Relaxed structures from a DFT study of the C vacancy at the threading edge (a-type) dislocation in SiC (P63mc)

They can include metastable forms and reference structures, such as a clean host or a free molecule. Learned potentials proposed many of the starting structures, and made any amorphous part.

The defect in the dipole's cell (C239Si240, charge -2), relaxed in r2SCAN:
479
Lattice="13.9724 -16.1839 0.0157 16.7774 16.1839 -0.0009 0 0 10.0766" pbc="T T T"
Si 18.236 -8.55 0.015
Si 21.334 -8.522 0.017
Si 13.536 -5.877 0.01
Si 16.628 -5.816 0.017
Si 19.762 -5.712 0.03
Si 22.892 -5.723 0.019
Si 3.015 -3.28 0.003
Si 8.904 -3.337 0.008
Si 11.855 -3.194 0.012
Si 14.905 -3.129 0.019
Si 24.596 -3.054 0.015
Si 18.047 -3.029 0.044
Si 21.338 -2.882 0.046
Si 9.942 -0.52 0.009
Si 12.957 -0.434 0.013
Si 4.053 2.116 0.01
Si 7.644 2.105 0.024
Si 10.841 2.25 0.004
Si 9.004 4.925 0.002
Si 4.808 -0.777 0.075
Si 7.11 -0.806 0.111
Si 19.135 -0.277 0.075
C 5.959 -3.482 1.848
C 16.827 2.399 1.841
C 22.566 2.416 1.839
C 14.855 -13.962 1.898
C 10.431 -11.257 1.884
C 13.501 -11.271 1.896
C 16.633 -11.3 1.909
C 8.994 -8.611 1.879
C 12.039 -8.607 1.892
C 15.12 -8.578 1.904
C 18.238 -8.542 1.914
C 21.334 -8.517 1.915
C 7.483 -6.024 1.874
C 10.501 -5.97 1.888
C 13.529 -5.901 1.901
C 16.619 -5.827 1.912
C 19.769 -5.685 1.929
C 22.902 -5.718 1.915
C 8.903 -3.371 1.885
C 3.03 -3.273 1.885
C 11.845 -3.224 1.901
C 14.877 -3.159 1.91
C 24.647 -3.08 1.907
C 18.006 -3.027 1.948
C 21.399 -2.82 1.941
C 7.287 -0.765 1.936
C 4.676 -0.686 1.925
C 1.847 -0.495 1.873
C 10.015 -0.543 1.888
C 12.934 -0.449 1.893
C 15.924 -0.383 1.901
C 26.582 -0.417 1.894
C 29.616 -0.446 1.894
C 23.537 -0.328 1.885
C 18.837 -0.142 1.88
C 4.111 2.102 1.896
C 7.497 2.063 1.906
C 10.759 2.223 1.895
C 13.856 2.309 1.883
C 25.509 2.302 1.874
C 28.528 2.25 1.888
C 19.742 2.516 1.871
C 5.819 4.83 1.896
C 8.97 4.9 1.903
C 12.092 4.985 1.89
C 15.146 5.043 1.872
C 24.185 4.997 1.865
C 18.161 5.086 1.859
C 21.178 5.099 1.858
C 22.722 7.625 1.869
C 10.467 7.689 1.894
C 13.564 7.702 1.883
C 16.617 7.708 1.875
C 19.656 7.672 1.869
C 21.204 10.201 1.87
C 18.187 10.319 1.878
C 12.068 10.388 1.887
C 15.15 10.371 1.882
C 16.833 13.026 1.884
C 13.786 13.058 1.886
Si 13.221 -14.86 2.524
Si 11.923 -12.162 2.521
Si 15.024 -12.177 2.523
Si 10.499 -9.5 2.52
Si 13.569 -9.489 2.526
Si 16.677 -9.476 2.529
Si 19.792 -9.486 2.53
Si 8.999 -6.876 2.52
Si 5.948 -6.845 2.516
Si 12.032 -6.838 2.526
Si 15.1 -6.771 2.533
Si 18.223 -6.676 2.538
Si 21.329 -6.64 2.538
Si 4.453 -4.266 2.512
Si 7.455 -4.308 2.514
Si 10.42 -4.218 2.523
Si 13.412 -4.111 2.532
Si 16.513 -4.007 2.548
Si 26.156 -4.009 2.532
Si 22.97 -3.863 2.543
Si 5.973 -1.782 2.51
Si 8.719 -1.624 2.521
Si 3.196 -1.511 2.531
Si 11.553 -1.434 2.525
Si 14.527 -1.361 2.52
Si 24.959 -1.301 2.513
Si 28.033 -1.349 2.527
Si 5.718 0.973 2.47
Si 9.278 1.182 2.507
Si 2.379 1.256 2.503
Si 12.426 1.328 2.515
Si 15.457 1.394 2.509
Si 23.944 1.436 2.5
Si 26.937 1.353 2.52
Si 18.364 1.508 2.499
Si 4.213 3.924 2.501
Si 7.417 3.905 2.502
Si 10.586 4.028 2.511
Si 13.675 4.094 2.511
Si 25.647 4.061 2.511
Si 16.69 4.152 2.488
Si 19.683 4.225 2.511
Si 22.638 4.153 2.49
Si 8.927 6.741 2.518
Si 24.225 6.73 2.511
Si 12.033 6.786 2.515
Si 15.101 6.807 2.51
Si 18.134 6.814 2.508
Si 21.181 6.805 2.512
Si 19.671 9.391 2.514
Si 10.482 9.515 2.519
Si 13.595 9.482 2.514
Si 16.649 9.457 2.514
Si 15.272 12.14 2.515
Si 18.278 12.066 2.517
Si 17.079 14.801 2.513
Si 19.729 -3.762 2.565
Si 17.626 -1.205 2.584
Si 21.797 -0.896 2.617
Si 21.105 1.439 2.55
C 5.956 -1.869 4.327
C 13.268 -14.865 4.424
C 11.947 -12.17 4.417
C 15.042 -12.182 4.423
C 10.51 -9.508 4.412
C 13.58 -9.495 4.423
C 16.683 -9.48 4.432
C 19.794 -9.503 4.44
C 9.004 -6.885 4.404
C 12.032 -6.851 4.418
C 5.948 -6.848 4.398
C 15.099 -6.778 4.434
C 18.225 -6.688 4.446
C 21.334 -6.66 4.446
C 4.449 -4.29 4.385
C 7.457 -4.337 4.391
C 10.417 -4.245 4.407
C 13.39 -4.13 4.428
C 26.189 -4.02 4.432
C 8.747 -1.705 4.401
C 3.239 -1.532 4.405
C 11.507 -1.463 4.42
C 14.457 -1.391 4.415
C 28.087 -1.361 4.423
C 25.028 -1.321 4.411
C 5.653 1.056 4.415
C 9.242 1.178 4.424
C 2.414 1.26 4.415
C 12.357 1.316 4.42
C 26.983 1.344 4.415
C 15.375 1.389 4.414
C 23.976 1.413 4.4
C 18.255 1.617 4.389
C 21.096 1.631 4.423
C 4.215 3.932 4.412
C 7.405 3.877 4.417
C 10.566 4.015 4.416
C 25.666 4.05 4.406
C 13.645 4.085 4.411
C 16.648 4.19 4.381
C 22.662 4.189 4.373
C 19.655 4.279 4.377
C 8.921 6.723 4.422
C 24.236 6.737 4.399
C 12.028 6.775 4.415
C 15.088 6.815 4.403
C 18.121 6.834 4.392
C 21.181 6.817 4.391
C 19.67 9.39 4.392
C 10.495 9.49 4.423
C 13.604 9.479 4.411
C 16.654 9.462 4.401
C 15.3 12.134 4.407
C 18.297 12.06 4.397
C 17.131 14.786 4.409
C 16.499 -4.013 4.452
C 23.012 -3.932 4.451
C 19.749 -3.779 4.47
C 17.528 -1.223 4.512
C 21.899 -1.155 4.522
Si 14.881 -13.969 5.045
Si 10.437 -11.27 5.039
Si 13.512 -11.279 5.042
Si 16.638 -11.304 5.041
Si 8.995 -8.62 5.038
Si 12.041 -8.616 5.043
Si 15.123 -8.58 5.047
Si 7.48 -6.045 5.039
Si 10.498 -5.987 5.043
Si 13.523 -5.907 5.049
Si 5.956 -3.529 5.044
Si 8.897 -3.428 5.048
Si 3.055 -3.29 5.031
Si 11.821 -3.238 5.046
Si 4.793 -0.702 5
Si 26.628 -0.426 5.046
Si 7.491 2.02 5.039
Si 4.109 2.115 5.021
Si 10.737 2.213 5.04
Si 28.553 2.239 5.044
Si 13.822 2.29 5.043
Si 25.514 2.278 5.04
Si 16.767 2.444 5.029
Si 22.583 2.458 5.022
Si 5.819 4.819 5.033
Si 8.964 4.876 5.029
Si 12.085 4.968 5.033
Si 15.131 5.043 5.028
Si 24.186 4.994 5.028
Si 18.141 5.093 5.029
Si 21.167 5.085 5.026
Si 22.716 7.612 5.033
Si 10.474 7.669 5.035
Si 13.565 7.697 5.033
Si 16.615 7.705 5.03
Si 19.653 7.662 5.029
Si 21.202 10.184 5.035
Si 18.196 10.31 5.03
Si 12.084 10.381 5.037
Si 15.163 10.366 5.033
Si 16.865 13.017 5.033
Si 13.821 13.055 5.033
Si 18.24 -8.548 5.051
Si 21.335 -8.528 5.053
Si 16.618 -5.819 5.058
Si 22.926 -5.753 5.055
Si 19.77 -5.691 5.059
Si 14.851 -3.154 5.052
Si 24.682 -3.082 5.051
Si 17.994 -2.979 5.082
Si 21.479 -2.933 5.078
Si 7.267 -1.029 5.099
Si 9.95 -0.562 5.066
Si 1.922 -0.505 5.055
Si 12.88 -0.463 5.052
Si 29.672 -0.455 5.052
Si 15.845 -0.39 5.061
Si 23.596 -0.35 5.053
Si 19.668 2.561 5.064
Si 18.546 0.074 5.445
Si 20.844 0.094 5.493
C 14.87 -13.963 6.94
C 10.436 -11.255 6.925
C 13.506 -11.267 6.933
C 16.629 -11.297 6.937
C 9 -8.598 6.919
C 12.041 -8.597 6.931
C 15.121 -8.573 6.941
C 7.485 -6.013 6.914
C 10.496 -5.953 6.926
C 13.527 -5.889 6.94
C 5.957 -3.506 6.906
C 8.872 -3.356 6.915
C 3.048 -3.286 6.901
C 11.818 -3.215 6.931
C 14.874 -3.143 6.944
C 24.646 -3.075 6.947
C 5.132 -0.787 6.874
C 6.769 -0.81 6.888
C 2.046 -0.509 6.937
C 9.79 -0.547 6.943
C 12.842 -0.452 6.94
C 29.696 -0.45 6.939
C 15.842 -0.381 6.949
C 26.622 -0.419 6.937
C 23.592 -0.344 6.942
C 4.108 2.119 6.925
C 7.573 2.095 6.937
C 10.771 2.237 6.936
C 28.544 2.247 6.932
C 13.838 2.307 6.935
C 25.51 2.29 6.924
C 16.78 2.456 6.905
C 19.68 2.513 6.88
C 22.583 2.481 6.883
C 5.827 4.809 6.934
C 8.985 4.91 6.926
C 12.095 4.992 6.926
C 24.189 5.016 6.908
C 15.136 5.062 6.915
C 18.142 5.118 6.906
C 21.171 5.119 6.894
C 22.721 7.642 6.909
C 10.474 7.683 6.931
C 13.564 7.714 6.923
C 16.613 7.728 6.913
C 19.652 7.693 6.904
C 21.202 10.21 6.908
C 18.191 10.329 6.911
C 12.072 10.395 6.93
C 15.157 10.385 6.92
C 16.862 13.03 6.916
C 13.803 13.065 6.922
C 18.238 -8.558 6.951
C 21.335 -8.534 6.952
C 16.629 -5.819 6.955
C 22.911 -5.754 6.958
C 19.768 -5.718 6.962
C 18.045 -3.001 6.974
C 21.42 -2.956 6.983
Si 17.287 0.708 7.429
Si 22.15 0.748 7.407
Si 4.583 -2.498 7.544
Si 24.082 3.273 7.548
Si 18.257 3.354 7.534
Si 21.106 3.371 7.524
Si 22.692 5.912 7.548
Si 16.638 5.969 7.548
Si 19.655 5.962 7.54
Si 18.149 8.578 7.548
Si 16.523 -13.103 7.568
Si 13.356 -13.047 7.565
Si 11.984 -10.371 7.562
Si 15.083 -10.378 7.566
Si 18.228 -10.414 7.57
Si 8.945 -10.341 7.555
Si 7.481 -7.735 7.557
Si 10.515 -7.714 7.562
Si 13.567 -7.681 7.567
Si 16.668 -7.645 7.572
Si 19.78 -7.586 7.575
Si 5.959 -5.193 7.56
Si 8.962 -5.105 7.566
Si 11.969 -5.001 7.565
Si 15.032 -4.941 7.571
Si 24.512 -4.869 7.572
Si 18.153 -4.837 7.587
Si 21.359 -4.79 7.593
Si 7.345 -2.55 7.569
Si 10.247 -2.329 7.566
Si 13.261 -2.239 7.567
Si 26.281 -2.191 7.567
Si 16.34 -2.141 7.583
Si 19.697 -2.149 7.612
Si 23.133 -2.099 7.58
Si 3.761 0.342 7.565
Si 8.082 0.339 7.586
Si 0.57 0.447 7.558
Si 11.22 0.458 7.57
Si 14.277 0.527 7.579
Si 25.158 0.528 7.571
Si 28.22 0.477 7.566
Si 5.837 2.936 7.569
Si 9.115 3.1 7.559
Si 12.262 3.199 7.56
Si 27.06 3.163 7.56
Si 15.28 3.292 7.556
Si 7.385 5.789 7.556
Si 10.518 5.867 7.555
Si 13.604 5.93 7.552
Si 21.19 8.49 7.551
Si 8.917 8.598 7.559
Si 12.027 8.6 7.555
Si 15.103 8.612 7.552
Si 19.735 11.149 7.551
Si 13.649 11.286 7.553
Si 16.715 11.257 7.551
Si 18.434 13.899 7.552
Si 15.397 13.959 7.551
C 21.975 0.78 9.345
C 8.944 -10.326 9.438
C 7.488 -7.711 9.438
C 5.963 -5.159 9.431
C 8.978 -5.084 9.449
C 4.527 -2.482 9.426
C 7.401 -2.507 9.435
C 3.574 0.372 9.433
C 8.275 0.381 9.443
C 17.463 0.604 9.357
C 27.037 3.179 9.446
C 15.344 3.284 9.435
C 24.084 3.297 9.421
C 18.296 3.379 9.415
C 21.187 3.491 9.394
C 13.618 5.936 9.446
C 16.652 5.975 9.434
C 19.662 5.996 9.422
C 22.712 5.951 9.426
C 21.196 8.511 9.433
C 15.1 8.619 9.445
C 18.144 8.592 9.437
C 19.721 11.159 9.441
C 13.63 11.294 9.449
C 16.698 11.269 9.445
C 18.384 13.913 9.444
C 15.35 13.968 9.447
C 14.448 -15.722 9.457
C 16.496 -13.093 9.472
C 13.325 -13.036 9.46
C 11.975 -10.361 9.454
C 15.073 -10.373 9.467
C 18.228 -10.416 9.477
C 10.518 -7.702 9.451
C 13.567 -7.674 9.464
C 16.666 -7.649 9.475
C 19.778 -7.581 9.484
C 22.881 -7.573 9.48
C 11.982 -4.986 9.461
C 15.042 -4.939 9.47
C 18.152 -4.857 9.489
C 24.493 -4.86 9.472
C 21.332 -4.765 9.501
C 10.294 -2.304 9.456
C 13.307 -2.23 9.465
C 16.389 -2.172 9.483
C 26.231 -2.187 9.467
C 19.609 -2.094 9.522
C 23.059 -2.101 9.479
C 11.329 0.483 9.451
C 14.375 0.546 9.464
C 25.054 0.544 9.46
C 28.145 0.489 9.457
C 5.839 2.897 9.467
C 9.145 3.119 9.467
C 12.302 3.219 9.457
C 7.385 5.791 9.464
C 10.524 5.882 9.459
C 12.022 8.608 9.453
C 20.5 0.827 9.688
Si 16.932 2.368 10.036
Si 22.541 2.483 10.03
Si 14.821 -13.958 10.084
Si 13.484 -11.261 10.082
Si 16.614 -11.292 10.088
Si 10.414 -11.246 10.076
Si 8.991 -8.589 10.076
Si 12.034 -8.59 10.081
Si 15.115 -8.568 10.086
Si 7.484 -5.991 10.078
Si 10.503 -5.944 10.082
Si 5.956 -3.443 10.062
Si 1.914 -0.497 10.067
Si 16.041 -0.365 10.08
Si 26.52 -0.406 10.087
Si 29.609 -0.441 10.085
Si 23.367 -0.308 10.074
Si 13.927 2.318 10.077
Si 25.46 2.306 10.073
Si 28.494 2.255 10.079
Si 19.815 2.53 10.074
Si 5.828 4.811 10.073
Si 12.123 5.003 10.074
Si 15.18 5.044 10.066
Si 24.173 5.023 10.066
Si 18.184 5.095 10.061
Si 21.176 5.149 10.063
Si 10.476 7.698 10.075
Si 13.573 7.713 10.071
Si 16.623 7.717 10.068
Si 19.655 7.698 10.069
Si 22.723 7.654 10.07
Si 21.205 10.227 10.073
Si 18.18 10.329 10.072
Si 12.057 10.406 10.072
Si 15.145 10.386 10.071
Si 16.823 13.039 10.074
Si 13.762 13.076 10.073

The defect in the dipole's cell (C239Si240, charge -2), relaxed in r2SCAN:
479
Lattice="13.9724 -16.1839 0.0157 16.7774 16.1839 -0.0009 0 0 10.0766" pbc="T T T"
Si 19.752 -5.76 0.013
Si 2.998 -3.266 0.005
Si 8.898 -3.308 0.013
Si 11.854 -3.194 0.009
Si 21.293 -2.898 0.022
Si 9.965 -0.521 0.013
Si 26.468 -0.408 0.016
Si 23.324 -0.297 0.046
Si 9.045 4.888 0.008
Si 21.196 5.218 0.007
Si 16.795 13.048 0
Si 4.8 -0.778 0.051
Si 7.119 -0.8 0.118
Si 19.159 -0.283 0.056
Si 7.719 2.068 0.058
C 14.766 -13.964 1.896
C 13.467 -11.273 1.897
C 16.604 -11.317 1.907
C 10.407 -11.24 1.889
C 8.994 -8.571 1.882
C 12.028 -8.599 1.892
C 15.108 -8.596 1.9
C 18.238 -8.59 1.907
C 21.341 -8.558 1.91
C 7.482 -5.982 1.876
C 10.505 -5.95 1.888
C 13.53 -5.908 1.895
C 16.619 -5.865 1.9
C 19.757 -5.738 1.912
C 22.877 -5.73 1.911
C 5.946 -3.45 1.858
C 8.919 -3.351 1.888
C 2.994 -3.274 1.883
C 11.864 -3.223 1.896
C 14.896 -3.18 1.897
C 18.013 -3.084 1.9
C 24.581 -3.071 1.905
C 21.321 -2.842 1.917
C 7.314 -0.791 1.913
C 4.628 -0.724 1.887
C 1.791 -0.498 1.878
C 10.065 -0.539 1.886
C 13.01 -0.467 1.889
C 16.016 -0.419 1.893
C 26.483 -0.416 1.905
C 29.543 -0.448 1.898
C 23.395 -0.3 1.923
C 18.999 -0.218 1.877
C 3.97 2.112 1.868
C 7.68 2.079 1.914
C 10.885 2.221 1.886
C 13.968 2.285 1.882
C 25.461 2.317 1.888
C 28.46 2.252 1.894
C 16.941 2.365 1.873
C 22.603 2.539 1.858
C 19.8 2.557 1.865
C 5.832 4.767 1.898
C 9.023 4.892 1.907
C 12.154 4.976 1.89
C 15.209 5.021 1.881
C 18.194 5.099 1.871
C 24.194 5.056 1.875
C 21.192 5.161 1.872
C 10.482 7.682 1.895
C 13.583 7.696 1.886
C 16.625 7.712 1.88
C 19.654 7.707 1.877
C 22.725 7.674 1.876
C 21.194 10.234 1.876
C 18.165 10.331 1.881
C 12.047 10.39 1.889
C 15.131 10.376 1.885
C 16.79 13.03 1.886
C 13.735 13.06 1.887
Si 13.147 -14.862 2.529
Si 11.891 -12.159 2.525
Si 14.985 -12.187 2.526
Si 19.8 -9.551 2.527
Si 10.488 -9.477 2.524
Si 13.551 -9.493 2.526
Si 16.662 -9.505 2.526
Si 5.948 -6.787 2.521
Si 8.996 -6.831 2.523
Si 12.023 -6.828 2.525
Si 15.089 -6.795 2.525
Si 18.216 -6.735 2.527
Si 21.32 -6.69 2.53
Si 7.453 -4.255 2.52
Si 4.445 -4.224 2.52
Si 10.421 -4.194 2.528
Si 13.413 -4.119 2.524
Si 16.508 -4.055 2.525
Si 26.107 -4.002 2.533
Si 22.91 -3.866 2.536
Si 19.708 -3.843 2.536
Si 5.981 -1.733 2.53
Si 8.739 -1.594 2.546
Si 3.151 -1.521 2.537
Si 11.591 -1.432 2.522
Si 14.588 -1.388 2.517
Si 17.692 -1.293 2.511
Si 24.838 -1.295 2.535
Si 27.956 -1.348 2.531
Si 9.4 1.203 2.513
Si 2.266 1.257 2.522
Si 12.526 1.313 2.514
Si 15.556 1.361 2.51
Si 26.876 1.354 2.528
Si 18.491 1.471 2.487
Si 23.9 1.457 2.518
Si 21.197 1.567 2.463
Si 7.481 3.84 2.519
Si 4.184 3.9 2.509
Si 10.647 4.014 2.511
Si 13.734 4.075 2.512
Si 16.752 4.132 2.508
Si 25.632 4.086 2.52
Si 19.72 4.278 2.512
Si 22.66 4.259 2.512
Si 8.949 6.709 2.516
Si 12.055 6.777 2.515
Si 15.123 6.798 2.515
Si 18.146 6.839 2.516
Si 24.233 6.792 2.52
Si 21.186 6.875 2.519
Si 19.663 9.434 2.52
Si 10.467 9.507 2.517
Si 13.583 9.483 2.516
Si 16.637 9.469 2.518
Si 15.235 12.149 2.518
Si 18.247 12.08 2.521
Si 17.022 14.805 2.517
Si 21.542 -0.878 2.64
Si 5.323 0.931 2.553
C 5.991 -1.756 4.347
C 13.147 -14.867 4.425
C 11.9 -12.168 4.421
C 14.991 -12.184 4.425
C 19.802 -9.566 4.435
C 10.488 -9.491 4.415
C 13.553 -9.496 4.422
C 16.663 -9.504 4.428
C 5.946 -6.793 4.4
C 8.995 -6.845 4.406
C 12.018 -6.839 4.417
C 15.086 -6.801 4.425
C 18.216 -6.744 4.435
C 21.322 -6.702 4.437
C 7.454 -4.28 4.392
C 4.449 -4.231 4.391
C 10.41 -4.21 4.41
C 13.399 -4.137 4.419
C 16.496 -4.063 4.43
C 26.119 -4.003 4.435
C 19.709 -3.859 4.447
C 22.92 -3.892 4.449
C 3.158 -1.556 4.406
C 8.74 -1.629 4.417
C 11.583 -1.467 4.416
C 14.571 -1.408 4.414
C 27.977 -1.355 4.426
C 17.677 -1.312 4.41
C 24.838 -1.286 4.429
C 5.141 0.941 4.354
C 9.553 1.208 4.408
C 2.233 1.268 4.422
C 12.551 1.301 4.415
C 26.859 1.348 4.421
C 15.584 1.351 4.408
C 23.783 1.449 4.409
C 18.622 1.477 4.391
C 7.462 3.779 4.421
C 4.174 3.907 4.413
C 10.652 4.012 4.414
C 13.728 4.062 4.412
C 16.757 4.112 4.406
C 25.628 4.067 4.415
C 19.722 4.282 4.388
C 22.656 4.264 4.389
C 8.938 6.687 4.42
C 12.053 6.771 4.415
C 15.122 6.784 4.41
C 18.145 6.832 4.402
C 24.23 6.784 4.405
C 21.183 6.885 4.397
C 19.663 9.433 4.399
C 10.468 9.493 4.422
C 13.587 9.477 4.414
C 16.639 9.46 4.406
C 15.249 12.14 4.41
C 18.253 12.065 4.401
C 17.045 14.789 4.411
C 21.506 -1.057 4.505
Si 10.413 -11.252 5.045
Si 13.479 -11.278 5.044
Si 16.615 -11.326 5.039
Si 8.993 -8.572 5.043
Si 12.027 -8.602 5.044
Si 15.11 -8.601 5.043
Si 18.242 -8.61 5.043
Si 21.339 -8.585 5.045
Si 7.479 -5.976 5.041
Si 10.49 -5.946 5.043
Si 13.518 -5.915 5.043
Si 16.611 -5.872 5.045
Si 19.755 -5.759 5.046
Si 22.882 -5.752 5.049
Si 5.97 -3.417 5.038
Si 3.017 -3.279 5.034
Si 8.883 -3.336 5.043
Si 11.831 -3.234 5.042
Si 14.866 -3.187 5.042
Si 17.999 -3.088 5.048
Si 4.706 -0.714 5.001
Si 7.269 -0.644 5.023
Si 12.963 -0.479 5.045
Si 15.99 -0.425 5.038
Si 26.508 -0.421 5.048
Si 23.333 -0.307 5.043
Si 19.063 -0.245 5.036
Si 7.786 1.779 5.037
Si 3.946 2.088 5.024
Si 10.926 2.216 5.032
Si 28.461 2.243 5.048
Si 13.979 2.269 5.037
Si 16.994 2.343 5.04
Si 25.413 2.303 5.05
Si 19.959 2.573 5.038
Si 22.447 2.554 5.045
Si 5.842 4.716 5.025
Si 8.996 4.812 5.025
Si 12.14 4.962 5.032
Si 15.202 5.002 5.035
Si 18.193 5.092 5.037
Si 24.191 5.052 5.041
Si 21.191 5.179 5.031
Si 10.472 7.65 5.032
Si 13.579 7.685 5.034
Si 16.625 7.706 5.035
Si 19.655 7.715 5.037
Si 22.725 7.681 5.04
Si 21.203 10.249 5.037
Si 18.174 10.331 5.036
Si 12.051 10.382 5.036
Si 15.141 10.37 5.036
Si 16.819 13.025 5.035
Si 13.76 13.057 5.035
Si 14.763 -13.97 5.051
Si 24.591 -3.068 5.054
Si 21.337 -2.898 5.063
Si 10.013 -0.559 5.053
Si 1.854 -0.504 5.051
Si 29.588 -0.454 5.054
C 14.802 -13.969 6.944
C 13.476 -11.27 6.935
C 16.606 -11.317 6.935
C 10.416 -11.24 6.93
C 8.999 -8.559 6.923
C 12.027 -8.59 6.931
C 15.107 -8.594 6.937
C 18.237 -8.604 6.944
C 21.342 -8.573 6.947
C 7.483 -5.972 6.915
C 10.49 -5.929 6.925
C 13.521 -5.901 6.934
C 16.617 -5.868 6.942
C 19.753 -5.763 6.948
C 5.944 -3.477 6.899
C 3.017 -3.277 6.906
C 8.864 -3.321 6.914
C 11.824 -3.216 6.928
C 14.875 -3.179 6.934
C 18.012 -3.092 6.946
C 5.079 -0.791 6.89
C 6.749 -0.798 6.907
C 1.983 -0.512 6.935
C 9.84 -0.545 6.942
C 12.915 -0.476 6.933
C 29.629 -0.454 6.942
C 15.957 -0.434 6.923
C 26.553 -0.423 6.938
C 18.985 -0.337 6.902
C 23.509 -0.337 6.919
C 4.043 2.109 6.932
C 7.669 2.069 6.945
C 10.885 2.225 6.93
C 28.489 2.246 6.935
C 13.957 2.278 6.926
C 16.948 2.337 6.917
C 25.477 2.302 6.929
C 19.8 2.575 6.901
C 22.615 2.565 6.906
C 5.841 4.759 6.928
C 9.03 4.881 6.923
C 12.155 4.979 6.925
C 15.21 5.019 6.922
C 18.192 5.114 6.914
C 24.199 5.075 6.918
C 21.192 5.195 6.902
C 10.483 7.673 6.928
C 13.584 7.7 6.925
C 16.626 7.724 6.919
C 19.652 7.727 6.912
C 22.726 7.697 6.914
C 21.193 10.244 6.911
C 18.173 10.343 6.916
C 12.047 10.393 6.93
C 15.139 10.384 6.923
C 16.82 13.034 6.92
C 13.751 13.064 6.925
C 22.873 -5.743 6.952
C 24.571 -3.066 6.953
C 21.295 -2.885 6.968
Si 4.565 -2.483 7.545
Si 7.322 -2.491 7.547
Si 5.862 2.879 7.545
Si 16.483 -13.121 7.569
Si 13.312 -13.048 7.569
Si 18.232 -10.468 7.564
Si 11.972 -10.36 7.564
Si 15.068 -10.397 7.564
Si 8.956 -10.29 7.564
Si 7.489 -7.679 7.562
Si 10.516 -7.68 7.563
Si 13.562 -7.69 7.563
Si 16.664 -7.692 7.564
Si 19.781 -7.64 7.567
Si 5.955 -5.147 7.558
Si 8.958 -5.057 7.563
Si 11.968 -4.994 7.562
Si 15.028 -4.976 7.563
Si 18.137 -4.908 7.565
Si 24.476 -4.871 7.569
Si 21.304 -4.785 7.577
Si 10.246 -2.315 7.563
Si 13.27 -2.263 7.561
Si 16.347 -2.219 7.562
Si 26.225 -2.198 7.57
Si 19.518 -2.09 7.571
Si 23.043 -2.087 7.579
Si 3.72 0.33 7.556
Si 8.079 0.319 7.602
Si 0.518 0.442 7.558
Si 11.268 0.444 7.567
Si 14.342 0.493 7.562
Si 25.119 0.532 7.568
Si 28.164 0.476 7.57
Si 17.35 0.561 7.556
Si 20.127 0.885 7.567
Si 22.33 0.865 7.568
Si 9.179 3.066 7.555
Si 12.347 3.181 7.558
Si 15.39 3.237 7.554
Si 27.036 3.178 7.564
Si 24.117 3.347 7.557
Si 18.301 3.38 7.552
Si 21.207 3.509 7.578
Si 7.407 5.734 7.551
Si 10.547 5.844 7.552
Si 13.65 5.909 7.554
Si 16.671 5.972 7.556
Si 19.672 6.016 7.559
Si 22.719 5.989 7.561
Si 21.191 8.54 7.558
Si 8.907 8.579 7.554
Si 12.028 8.589 7.553
Si 15.107 8.613 7.555
Si 18.145 8.605 7.556
Si 19.72 11.174 7.556
Si 13.623 11.283 7.554
Si 16.694 11.269 7.555
Si 18.402 13.905 7.554
Si 15.353 13.959 7.554
C 8.946 -10.287 9.444
C 7.492 -7.673 9.442
C 5.957 -5.134 9.434
C 8.981 -5.06 9.448
C 4.508 -2.486 9.425
C 7.396 -2.499 9.426
C 3.528 0.357 9.43
C 17.478 0.59 9.436
C 20.414 0.889 9.448
C 15.425 3.259 9.441
C 24.092 3.348 9.428
C 18.334 3.387 9.425
C 21.211 3.55 9.429
C 13.668 5.925 9.449
C 16.684 5.979 9.44
C 19.675 6.028 9.434
C 22.723 6 9.436
C 21.195 8.543 9.439
C 15.107 8.621 9.447
C 18.142 8.609 9.442
C 19.704 11.171 9.444
C 16.677 11.276 9.448
C 18.352 13.913 9.446
C 15.308 13.966 9.449
C 14.395 -15.73 9.461
C 16.442 -13.106 9.467
C 13.274 -13.038 9.463
C 18.227 -10.46 9.474
C 11.958 -10.353 9.456
C 15.053 -10.388 9.466
C 10.52 -7.68 9.451
C 13.564 -7.681 9.46
C 16.666 -7.684 9.467
C 19.78 -7.624 9.475
C 11.989 -4.985 9.457
C 15.047 -4.964 9.462
C 18.149 -4.894 9.467
C 24.466 -4.862 9.471
C 21.305 -4.777 9.485
C 10.309 -2.302 9.454
C 13.324 -2.247 9.458
C 16.396 -2.201 9.463
C 26.183 -2.188 9.469
C 19.569 -2.074 9.48
C 23.001 -2.081 9.481
C 8.321 0.359 9.455
C 11.383 0.467 9.451
C 14.431 0.515 9.453
C 28.087 0.487 9.464
C 25.001 0.554 9.466
C 22.044 0.874 9.453
C 5.845 2.854 9.463
C 9.225 3.095 9.46
C 12.389 3.204 9.453
C 27.004 3.192 9.452
C 7.407 5.746 9.462
C 10.565 5.865 9.458
C 8.91 8.591 9.46
C 12.031 8.601 9.453
C 13.608 11.292 9.451
Si 14.771 -13.965 10.084
Si 13.461 -11.264 10.084
Si 16.594 -11.317 10.086
Si 10.402 -11.227 10.081
Si 12.025 -8.581 10.082
Si 15.105 -8.588 10.083
Si 18.236 -8.601 10.084
Si 21.341 -8.57 10.088
Si 8.994 -8.548 10.081
Si 7.484 -5.947 10.081
Si 10.5 -5.92 10.083
Si 13.53 -5.887 10.082
Si 16.624 -5.856 10.081
Si 22.873 -5.741 10.089
Si 5.955 -3.413 10.07
Si 14.904 -3.157 10.082
Si 18.038 -3.07 10.083
Si 24.55 -3.053 10.088
Si 1.88 -0.496 10.07
Si 12.988 -0.453 10.081
Si 16.05 -0.404 10.083
Si 29.563 -0.442 10.088
Si 4.006 2.096 10.065
Si 10.914 2.236 10.077
Si 13.993 2.294 10.073
Si 25.441 2.32 10.081
Si 28.453 2.256 10.085
Si 16.983 2.354 10.066
Si 19.845 2.568 10.068
Si 22.575 2.559 10.068
Si 5.84 4.747 10.073
Si 12.17 4.987 10.074
Si 15.224 5.032 10.071
Si 18.21 5.119 10.072
Si 24.187 5.078 10.076
Si 10.489 7.68 10.074
Si 13.588 7.708 10.072
Si 16.631 7.73 10.074
Si 19.657 7.741 10.077
Si 22.731 7.71 10.078
Si 21.201 10.267 10.079
Si 12.041 10.402 10.072
Si 15.132 10.393 10.074
Si 18.168 10.351 10.076
Si 13.726 13.076 10.074
